Relaxed structures: Fm-3m VH2(111) on Fm-3m La(100)

9 cells of VH2(111) on 5 of La(100), with [1-21] along [001]; the film is strained by +2.6% and −1.3% in the plane and −0.4% along its normal. The learned potential PET-MAD placed the film on the substrate, for up to three pairs of terminations. DFT then relaxed up to 6 Å on each side of the interface, with the rest of the substrate held and the rest of the film rigid, and the same atoms of each slab alone.

The interface (72 H, 25 La and 36 V atoms), relaxed in r2SCAN+rVV10:
133
Lattice="3.7156 3.7156 0 -11.1469 7.4313 0 0 0 34.56" pbc="T T F"
La -3.711 3.695 6.757
La 0.005 3.695 6.757
La -7.427 7.411 6.757
La -3.711 7.411 6.757
La -7.427 11.127 6.757
La -1.851 1.846 9.106
La -5.566 5.562 9.106
La -1.851 5.562 9.106
La -9.282 9.277 9.106
La -5.566 9.277 9.106
La 0 0 11.823
La -3.716 3.716 11.823
La 0 3.716 11.823
La -7.431 7.431 11.823
La -3.716 7.431 11.823
La 1.889 1.925 14.387
La -5.589 5.587 14.428
La -1.797 5.618 14.393
La -5.577 9.293 14.436
La -1.905 1.832 14.478
La -3.748 3.638 17.144
La 0.003 3.749 17.119
La 3.618 3.708 17.148
La -7.413 7.396 17.128
La -3.773 7.454 17.133
H -6.829 5.25 19.043
H -5.955 8.089 19.049
H 0.223 1.944 19.06
H -1.822 3.989 19.056
H 1.033 4.805 19.073
H -3.854 6.09 19.18
H -8.83 7.343 19.166
H -4.685 3.231 19.277
H -7.973 10.232 19.282
V -1.454 2.312 19.883
V 1.461 3.177 19.928
V -0.594 5.232 19.926
V -5.572 6.446 19.897
V -4.757 9.343 19.896
V -3.415 4.457 19.996
V -2.645 7.36 19.975
V -10.459 7.783 20
V -7.566 8.553 19.971
H -3.088 2.742 20.511
H -0.227 3.544 20.491
H 2.689 4.396 20.512
H -5.118 4.831 20.519
H -2.226 5.684 20.52
H -7.234 6.848 20.5
H -4.352 7.684 20.502
H -9.235 8.975 20.52
H -6.374 9.793 20.519
H -1.418 2.352 21.697
H 1.474 3.186 21.73
H -0.583 5.243 21.729
H -8.432 5.655 21.707
H -5.545 6.486 21.708
H -3.48 4.417 21.773
H -2.655 7.312 21.76
H -10.5 7.72 21.776
H -7.604 8.545 21.757
V -1.023 0.694 22.333
V -3.077 2.747 22.332
V -0.195 3.575 22.318
V -5.15 4.825 22.342
V -2.25 5.641 22.346
V -7.209 6.876 22.324
V -4.325 7.708 22.325
V -9.274 8.95 22.346
V -6.376 9.764 22.342
H 0.205 1.92 22.919
H -1.851 3.974 22.919
H 1.031 4.802 22.917
H -6.815 5.219 22.919
H -3.918 6.05 22.919
H -1.024 6.873 22.919
H -8.868 7.283 22.919
H -5.983 8.101 22.919
H -8.044 10.178 22.919
H -0.997 0.709 24.144
H -3.061 2.773 24.144
H -0.171 3.599 24.144
H -5.125 4.838 24.144
H -2.236 5.663 24.144
H -7.19 6.902 24.144
H -4.3 7.728 24.144
H -9.254 8.966 24.144
H -6.364 9.792 24.144
V 0.228 1.936 24.727
V -4.726 3.174 24.727
V -1.836 4 24.727
V 1.054 4.826 24.727
V -6.79 5.239 24.727
V -3.9 6.064 24.727
V -8.854 7.303 24.727
V -5.964 8.129 24.727
V -8.029 10.193 24.727
H -1.437 2.333 25.327
H 1.454 3.159 25.327
H -3.501 4.397 25.327
H -0.611 5.223 25.327
H -5.565 6.461 25.327
H -2.675 7.287 25.327
H -10.519 7.7 25.327
H -7.629 8.526 25.327
H -4.739 9.351 25.327
H 0.229 1.926 26.554
H -4.726 3.164 26.554
H -1.835 3.99 26.554
H 1.054 4.815 26.554
H -6.79 5.228 26.554
H -3.9 6.054 26.554
H -8.854 7.293 26.554
H -5.964 8.118 26.554
H -8.028 10.182 26.554
V -1.441 2.318 27.069
V 1.449 3.144 27.069
V -3.505 4.383 27.069
V -0.615 5.208 27.069
V -5.569 6.447 27.069
V -2.679 7.273 27.069
V -10.524 7.685 27.069
V -7.633 8.511 27.069
V -4.744 9.337 27.069
H -3.091 2.731 27.832
H -0.201 3.557 27.832
H 2.689 4.383 27.832
H -5.156 4.796 27.832
H -2.266 5.621 27.832
H -7.22 6.86 27.832
H -4.33 7.686 27.832
H -9.284 8.924 27.832
H -6.394 9.75 27.832

The strained slab of Fm-3m VH2(111) alone (72 H and 36 V atoms), relaxed in r2SCAN+rVV10:
108
Lattice="3.7156 3.7156 0 -11.1469 7.4313 0 0 0 22.4" pbc="T T F"
H 0.254 1.957 6.855
H -4.7 3.196 6.855
H -1.81 4.021 6.855
H 1.08 4.847 6.855
H -6.764 5.26 6.855
H -3.874 6.086 6.855
H -8.828 7.324 6.855
H -5.938 8.15 6.855
H -8.003 10.214 6.855
V -1.406 2.361 7.665
V 1.484 3.187 7.666
V -3.47 4.426 7.666
V -0.58 5.251 7.665
V -8.425 5.664 7.666
V -5.535 6.49 7.666
V -2.645 7.315 7.666
V -10.489 7.728 7.666
V -7.598 8.554 7.666
H -1.012 0.691 8.177
H -3.077 2.756 8.177
H -0.187 3.581 8.177
H -5.141 4.82 8.177
H -2.251 5.646 8.177
H -7.205 6.884 8.177
H -4.315 7.71 8.177
H -9.269 8.948 8.177
H -6.379 9.774 8.177
H -1.398 2.373 9.411
H 1.492 3.199 9.411
H -3.462 4.437 9.411
H -0.572 5.263 9.411
H -8.416 5.676 9.411
H -5.526 6.501 9.411
H -2.636 7.327 9.411
H -10.48 7.74 9.411
H -7.591 8.566 9.411
V -1.002 0.705 10
V -3.066 2.769 10
V -0.176 3.595 10
V -5.131 4.833 10
V -2.241 5.659 10
V -7.195 6.897 10
V -4.305 7.723 10
V -9.259 8.961 10
V -6.369 9.787 10
H 0.225 1.932 10.588
H -4.729 3.171 10.588
H -1.839 3.996 10.588
H 1.051 4.822 10.588
H -6.793 5.235 10.588
H -3.903 6.061 10.588
H -8.858 7.299 10.588
H -5.968 8.125 10.588
H -8.032 10.189 10.588
H -0.984 0.723 11.814
H -3.048 2.788 11.814
H -0.158 3.613 11.814
H -5.112 4.852 11.814
H -2.222 5.678 11.814
H -7.176 6.916 11.814
H -4.287 7.742 11.814
H -9.241 8.98 11.814
H -6.351 9.806 11.814
V 0.242 1.95 12.396
V -4.713 3.188 12.396
V -1.823 4.014 12.396
V 1.067 4.84 12.396
V -6.777 5.253 12.396
V -3.887 6.078 12.396
V -8.841 7.317 12.396
V -5.951 8.143 12.396
V -8.015 10.207 12.396
H -1.423 2.347 12.997
H 1.467 3.173 12.997
H -3.487 4.411 12.997
H -0.598 5.237 12.997
H -8.442 5.65 12.997
H -5.552 6.475 12.997
H -2.662 7.301 12.997
H -10.506 7.714 12.997
H -7.616 8.54 12.997
H 0.242 1.94 14.224
H -4.712 3.178 14.224
H -1.822 4.004 14.224
H 1.068 4.83 14.224
H -6.777 5.242 14.224
H -3.887 6.068 14.224
H -8.841 7.307 14.224
H -5.951 8.132 14.224
H -8.015 10.197 14.224
V -1.428 2.333 14.739
V 1.462 3.158 14.739
V -3.492 4.397 14.739
V -0.602 5.222 14.739
V -8.446 5.635 14.739
V -5.556 6.461 14.739
V -2.666 7.287 14.739
V -10.51 7.699 14.739
V -7.62 8.525 14.739
H -1.014 0.681 15.502
H -3.078 2.745 15.502
H -0.188 3.571 15.502
H -5.142 4.81 15.502
H -2.252 5.635 15.502
H -7.207 6.874 15.502
H -4.317 7.7 15.502
H -9.271 8.938 15.502
H -6.381 9.764 15.502
